Relaxed point defects in Ca9As2S6 (Pnma)

Each is one defect in a periodic cell, named by the atoms that it adds and removes. Nearby atoms may have rearranged, and its site needn't be the most stable one. Unless it was free, the lattice is the bulk crystal's, which may come from another functional.

One S vacancy (As24Ca108S71), relaxed in r2SCAN:
203
Lattice="0 12.2387 0 0 12.2387 13.5113 30.6329 0 0" pbc="T T T"
S 1.675 3.062 0.289
S 13.587 3.054 0.304
S 1.681 7.139 0.29
S 13.599 7.139 0.298
S 1.675 11.217 0.289
S 13.587 11.224 0.304
Ca 22.99 3.06 0.544
Ca 22.99 7.139 0.544
Ca 22.99 11.219 0.544
As 5.216 1.02 0.866
Ca 19.562 1.02 0.926
Ca 26.358 1.02 0.903
As 5.236 5.098 0.872
S 10.116 5.11 0.866
Ca 19.563 5.099 0.926
Ca 26.358 5.1 0.903
As 5.236 9.181 0.872
S 10.116 9.169 0.866
Ca 19.563 9.179 0.926
Ca 26.358 9.179 0.903
Ca 16.16 3.063 1.547
Ca 29.779 3.06 1.524
Ca 16.158 7.139 1.549
Ca 29.781 7.139 1.524
Ca 16.16 11.216 1.547
Ca 29.779 11.218 1.524
Ca 2.588 5.098 2.101
Ca 12.765 5.101 2.138
Ca 2.588 9.18 2.101
Ca 12.765 9.177 2.138
Ca 2.582 13.259 2.101
Ca 12.803 13.259 2.16
As 22.988 5.099 2.555
As 22.988 9.179 2.555
As 22.988 13.259 2.555
S 18.729 3.06 2.689
S 18.729 7.139 2.689
S 18.729 11.219 2.689
Ca 5.87 3.05 2.76
Ca 9.389 3.089 2.804
S 27.205 3.06 2.832
Ca 5.863 7.139 2.767
Ca 9.399 7.139 2.8
S 27.205 7.139 2.832
Ca 5.87 11.228 2.76
Ca 9.389 11.19 2.804
S 27.205 11.219 2.832
S -0.002 5.099 3.388
S 15.316 5.099 3.368
S -0.002 9.179 3.388
S 15.316 9.179 3.368
S 15.324 13.259 3.373
S 30.629 13.259 3.388
S 11.891 7.139 3.928
S 11.893 11.22 3.918
S 11.893 15.298 3.918
Ca 21.178 7.139 3.987
Ca 24.711 7.139 3.955
Ca 21.179 11.218 3.987
Ca 24.711 11.219 3.955
Ca 21.179 15.299 3.987
Ca 24.711 15.298 3.955
S 3.413 7.139 4.066
S 3.415 11.22 4.066
S 3.415 15.297 4.066
As 7.673 5.1 4.203
As 7.673 9.179 4.203
As 7.719 13.259 4.178
Ca 28.081 5.1 4.618
Ca 28.081 9.179 4.618
Ca 28.08 13.259 4.618
Ca 17.903 5.1 4.655
Ca 17.903 9.179 4.655
Ca 17.907 13.259 4.657
Ca 0.841 7.139 5.207
Ca 14.464 7.139 5.232
Ca 0.84 11.217 5.206
Ca 14.464 11.216 5.236
Ca 0.84 15.3 5.206
Ca 14.464 15.301 5.236
Ca 4.246 9.18 5.829
Ca 4.226 13.259 5.839
Ca 11.028 13.259 5.841
Ca 4.246 17.337 5.829
Ca 11.043 9.18 5.855
As 20.549 9.179 5.885
S 25.418 9.179 5.894
As 20.551 13.259 5.885
S 25.418 13.259 5.894
Ca 11.043 17.337 5.855
As 20.549 17.338 5.885
S 25.418 17.338 5.894
Ca 7.675 7.139 6.216
Ca 7.673 11.225 6.209
Ca 7.673 15.293 6.209
S 16.996 7.139 6.467
S 28.911 7.139 6.455
S 16.996 11.219 6.468
S 28.911 11.218 6.455
S 16.996 15.298 6.468
S 28.911 15.299 6.455
S 13.635 13.259 7.047
S 1.721 9.179 7.052
S 13.638 9.179 7.05
S 1.714 13.259 7.054
S 1.721 17.338 7.052
S 13.638 17.338 7.05
Ca 22.959 9.179 7.301
Ca 22.96 13.259 7.302
Ca 22.959 17.338 7.301
S 5.215 7.139 7.615
As 10.087 7.139 7.629
S 5.211 11.22 7.611
As 10.082 11.221 7.628
S 5.211 15.297 7.611
As 10.082 15.296 7.628
Ca 19.593 7.139 7.662
Ca 26.39 7.139 7.678
Ca 19.594 11.219 7.663
Ca 26.39 11.218 7.677
Ca 19.594 15.298 7.663
Ca 26.39 15.299 7.677
Ca 16.17 9.179 8.285
Ca 29.793 9.179 8.301
Ca 16.169 13.259 8.283
Ca 29.791 13.259 8.302
Ca 16.17 17.338 8.285
Ca 29.793 17.338 8.301
Ca 2.552 11.217 8.891
Ca 12.728 11.222 8.859
Ca 2.552 15.3 8.891
Ca 12.728 15.295 8.859
Ca 2.553 19.378 8.891
Ca 12.732 19.378 8.86
As 22.955 11.219 9.313
As 22.955 15.298 9.313
As 22.956 19.378 9.312
S 27.22 9.179 9.441
S 27.219 13.259 9.442
S 27.22 17.338 9.441
Ca 9.449 9.178 9.524
Ca 9.448 13.259 9.534
Ca 9.449 17.339 9.524
Ca 5.921 9.179 9.556
S 18.743 9.179 9.591
Ca 5.921 13.259 9.557
S 18.742 13.259 9.591
Ca 5.921 17.338 9.556
S 18.743 17.338 9.591
S 0 11.218 10.121
S 15.315 11.22 10.148
S 0 15.299 10.121
S 15.315 15.298 10.148
S 0.001 19.378 10.12
S 15.318 19.378 10.147
S 3.423 13.259 10.675
Ca 21.237 13.259 10.713
Ca 24.77 13.259 10.741
S 3.425 17.339 10.677
Ca 21.238 17.338 10.714
Ca 24.77 17.338 10.741
S 3.425 21.416 10.677
Ca 21.238 21.418 10.714
Ca 24.77 21.418 10.741
S 11.896 13.259 10.842
S 11.902 17.337 10.825
S 11.902 21.418 10.825
As 7.635 11.222 10.948
As 7.635 15.295 10.948
As 7.644 19.378 10.967
Ca 17.868 11.22 11.376
Ca 28.047 11.218 11.407
Ca 17.868 15.298 11.376
Ca 28.047 15.299 11.407
Ca 17.869 19.378 11.377
Ca 28.047 19.378 11.407
Ca 0.853 13.259 11.984
Ca 14.472 13.259 11.969
Ca 0.854 17.339 11.984
Ca 14.477 17.338 11.967
Ca 0.854 21.416 11.984
Ca 14.477 21.418 11.967
Ca 4.273 15.298 12.604
Ca 11.065 15.317 12.577
As 25.399 15.298 12.638
Ca 4.283 19.378 12.606
Ca 11.07 19.378 12.59
As 25.399 19.378 12.638
Ca 11.065 23.439 12.577
Ca 4.273 23.458 12.604
As 25.399 23.457 12.638
S 20.529 15.298 12.652
S 20.529 19.378 12.653
S 20.529 23.458 12.652
Ca 7.655 13.259 12.995
Ca 7.651 17.32 12.973
Ca 7.651 21.435 12.973
S 17.036 13.259 13.215
S 28.953 13.259 13.218
S 17.038 17.338 13.214
S 28.953 17.339 13.218
S 17.038 21.418 13.214
S 28.953 21.417 13.218
